Relaxed structures: GaS on WS2

In the stack, the two sheets are strained by up to about 3% to share a cell.

The stack (Ga6S14W4), relaxed in r2SCAN+rVV10:
24
Lattice="6.2693 0 0 -3.1347 5.4294 0 0 0 25.2105" pbc="T T F"
S 0 1.81 6.984
S 3.135 1.81 6.985
S -1.568 4.524 6.985
S 1.566 4.525 6.985
W 3.133 0.001 8.563
W 6.269 0 8.562
W -1.567 2.714 8.562
W 1.568 2.716 8.562
S 0.004 1.809 10.137
S 3.135 1.811 10.144
S -1.569 4.522 10.142
S 1.564 4.527 10.14
S 2.401 0.171 13.628
S -0.74 1.98 13.634
S 2.401 3.786 13.63
Ga 0.311 0.169 14.689
Ga 3.444 1.979 14.692
Ga 0.31 3.79 14.69
Ga 0.311 0.169 17.136
Ga 3.446 1.979 17.136
Ga 0.312 3.789 17.136
S 2.4 0.17 18.195
S -0.734 1.98 18.195
S 2.4 3.79 18.195
